Relaxed surfaces of Ni (Fm-3m)

Miller indices refer to the conventional cell with roughly a = 3.5 Å. A slab's termination, or an adsorbate's site, needn't be the most stable one. Unless it was free, the lattice is the bulk crystal's, which may come from another functional.

A (111) slab (Ni5, net moment 3.7 μB), relaxed in r2SCAN:
5
Lattice="2.4595 0 0 -1.2298 2.13 0 0 0 22.0128" pbc="T T F"
Ni 0 0 7.014
Ni 0 1.42 8.997
Ni 1.23 0.71 11.006
Ni 0 0 13.016
Ni 0 1.42 14.998

A (111) slab with H added as an adsorbate (HNi35, net moment 27 μB), relaxed in r2SCAN with the first 21 atoms held:
36
Lattice="-1.2298 6.3901 0 -6.1488 2.13 0 0 0 22.0128" pbc="T T F"
Ni 0 0 5.764
Ni -3.689 2.13 5.764
Ni -1.23 2.13 5.764
Ni -4.919 4.26 5.764
Ni -2.46 4.26 5.764
Ni -6.149 6.39 5.764
Ni -3.689 6.39 5.764
Ni -2.46 1.42 7.747
Ni -6.149 3.55 7.747
Ni -3.689 3.55 7.747
Ni -1.23 3.55 7.747
Ni -4.919 5.68 7.747
Ni -2.46 5.68 7.747
Ni -6.149 7.81 7.747
Ni -1.23 0.71 9.756
Ni -4.919 2.84 9.756
Ni -2.46 2.84 9.756
Ni -6.149 4.97 9.756
Ni -3.689 4.97 9.756
Ni -1.23 4.97 9.756
Ni -4.919 7.1 9.756
Ni -0.001 0.006 11.769
Ni -3.689 2.13 11.766
Ni -1.23 2.129 11.763
Ni -4.918 4.26 11.763
Ni -2.453 4.258 11.769
Ni -6.149 6.391 11.763
Ni -3.694 6.386 11.769
Ni -2.47 1.412 13.743
Ni -3.677 3.545 13.743
Ni -2.46 5.68 13.738
Ni -6.151 7.823 13.743
Ni -6.146 3.539 13.771
Ni -1.241 3.553 13.771
Ni -4.911 5.688 13.771
H -6.149 4.97 14.691

A (111) slab with H added as an adsorbate (HNi35, net moment 27 μB), relaxed in r2SCAN with the first 21 atoms held:
36
Lattice="-1.2298 6.3901 0 -6.1488 2.13 0 0 0 22.0128" pbc="T T F"
Ni 0 0 5.764
Ni -3.689 2.13 5.764
Ni -1.23 2.13 5.764
Ni -4.919 4.26 5.764
Ni -2.46 4.26 5.764
Ni -6.149 6.39 5.764
Ni -3.689 6.39 5.764
Ni -2.46 1.42 7.747
Ni -6.149 3.55 7.747
Ni -3.689 3.55 7.747
Ni -1.23 3.55 7.747
Ni -4.919 5.68 7.747
Ni -2.46 5.68 7.747
Ni -6.149 7.81 7.747
Ni -1.23 0.71 9.756
Ni -4.919 2.84 9.756
Ni -2.46 2.84 9.756
Ni -6.149 4.97 9.756
Ni -3.689 4.97 9.756
Ni -1.23 4.97 9.756
Ni -4.919 7.1 9.756
Ni -0.002 0.001 11.77
Ni -3.689 2.134 11.766
Ni -1.227 2.128 11.766
Ni -4.919 4.26 11.761
Ni -2.46 4.258 11.77
Ni -6.147 6.391 11.77
Ni -3.693 6.389 11.766
Ni -2.46 1.42 13.737
Ni -1.246 3.553 13.742
Ni -2.449 5.693 13.742
Ni -6.143 7.794 13.742
Ni -6.15 3.546 13.779
Ni -3.685 3.551 13.779
Ni -4.922 5.683 13.779
H -4.919 4.26 14.712

A (111) slab with CO added as an adsorbate (CNi35O, net moment 26.1 μB), relaxed in r2SCAN with the first 21 atoms held:
37
Lattice="-1.2298 6.3901 0 -6.1488 2.13 0 0 0 22.0128" pbc="T T F"
Ni 0 0 5.764
Ni -3.689 2.13 5.764
Ni -1.23 2.13 5.764
Ni -4.919 4.26 5.764
Ni -2.46 4.26 5.764
Ni -6.149 6.39 5.764
Ni -3.689 6.39 5.764
Ni -2.46 1.42 7.747
Ni -6.149 3.55 7.747
Ni -3.689 3.55 7.747
Ni -1.23 3.55 7.747
Ni -4.919 5.68 7.747
Ni -2.46 5.68 7.747
Ni -6.149 7.81 7.747
Ni -1.23 0.71 9.756
Ni -4.919 2.84 9.756
Ni -2.46 2.84 9.756
Ni -6.149 4.97 9.756
Ni -3.689 4.97 9.756
Ni -1.23 4.97 9.756
Ni -4.919 7.1 9.756
Ni -3.679 2.129 11.764
Ni -1.227 2.128 11.762
Ni -4.925 4.252 11.764
Ni -2.464 4.269 11.764
Ni -6.149 6.39 11.764
Ni -3.689 6.394 11.762
Ni -1.233 6.388 11.762
Ni -3.689 3.55 13.726
Ni -1.234 3.587 13.742
Ni -4.949 5.658 13.742
Ni -6.115 7.795 13.742
Ni -2.458 1.42 13.804
Ni -6.15 3.549 13.804
Ni -2.46 5.681 13.804
C -1.228 0.709 15.126
O -1.229 0.71 16.303

A (111) slab with CO added as an adsorbate (CNi35O, net moment 26.1 μB), relaxed in r2SCAN with the first 21 atoms held:
37
Lattice="-1.2298 6.3901 0 -6.1488 2.13 0 0 0 22.0128" pbc="T T F"
Ni 0 0 5.764
Ni -3.689 2.13 5.764
Ni -1.23 2.13 5.764
Ni -4.919 4.26 5.764
Ni -2.46 4.26 5.764
Ni -6.149 6.39 5.764
Ni -3.689 6.39 5.764
Ni -2.46 1.42 7.747
Ni -6.149 3.55 7.747
Ni -3.689 3.55 7.747
Ni -1.23 3.55 7.747
Ni -4.919 5.68 7.747
Ni -2.46 5.68 7.747
Ni -6.149 7.81 7.747
Ni -1.23 0.71 9.756
Ni -4.919 2.84 9.756
Ni -2.46 2.84 9.756
Ni -6.149 4.97 9.756
Ni -3.689 4.97 9.756
Ni -1.23 4.97 9.756
Ni -4.919 7.1 9.756
Ni 0 0 11.754
Ni -3.694 2.128 11.766
Ni -1.226 2.127 11.766
Ni -4.925 4.258 11.762
Ni -2.46 4.265 11.766
Ni -6.148 6.396 11.762
Ni -3.685 6.386 11.762
Ni -2.486 1.426 13.736
Ni -1.223 3.525 13.736
Ni -3.672 3.569 13.736
Ni -4.92 5.68 13.737
Ni -6.154 3.548 13.802
Ni -2.457 5.678 13.802
Ni -6.15 7.814 13.803
C -1.232 6.389 15.126
O -0.002 0.001 16.302

A (111) slab with CO added as an adsorbate (CNi35O, net moment 26.5 μB), relaxed in r2SCAN with the first 21 atoms held:
37
Lattice="-1.2298 6.3901 0 -6.1488 2.13 0 0 0 22.0128" pbc="T T F"
Ni 0 0 5.764
Ni -3.689 2.13 5.764
Ni -1.23 2.13 5.764
Ni -4.919 4.26 5.764
Ni -2.46 4.26 5.764
Ni -6.149 6.39 5.764
Ni -3.689 6.39 5.764
Ni -2.46 1.42 7.747
Ni -6.149 3.55 7.747
Ni -3.689 3.55 7.747
Ni -1.23 3.55 7.747
Ni -4.919 5.68 7.747
Ni -2.46 5.68 7.747
Ni -6.149 7.81 7.747
Ni -1.23 0.71 9.756
Ni -4.919 2.84 9.756
Ni -2.46 2.84 9.756
Ni -6.149 4.97 9.756
Ni -3.689 4.97 9.756
Ni -1.23 4.97 9.756
Ni -4.919 7.1 9.756
Ni -6.149 2.145 11.769
Ni -3.686 2.131 11.764
Ni -1.217 2.123 11.768
Ni -4.932 4.252 11.769
Ni -2.46 4.26 11.771
Ni -6.151 6.392 11.764
Ni -3.69 6.387 11.764
Ni -2.479 1.415 13.741
Ni -3.672 3.554 13.739
Ni -1.243 3.564 13.739
Ni -4.914 5.7 13.741
Ni -2.465 5.662 13.739
Ni -6.135 7.796 13.741
Ni -6.149 3.55 13.862
C -6.15 3.558 15.588
O -6.151 3.564 16.735
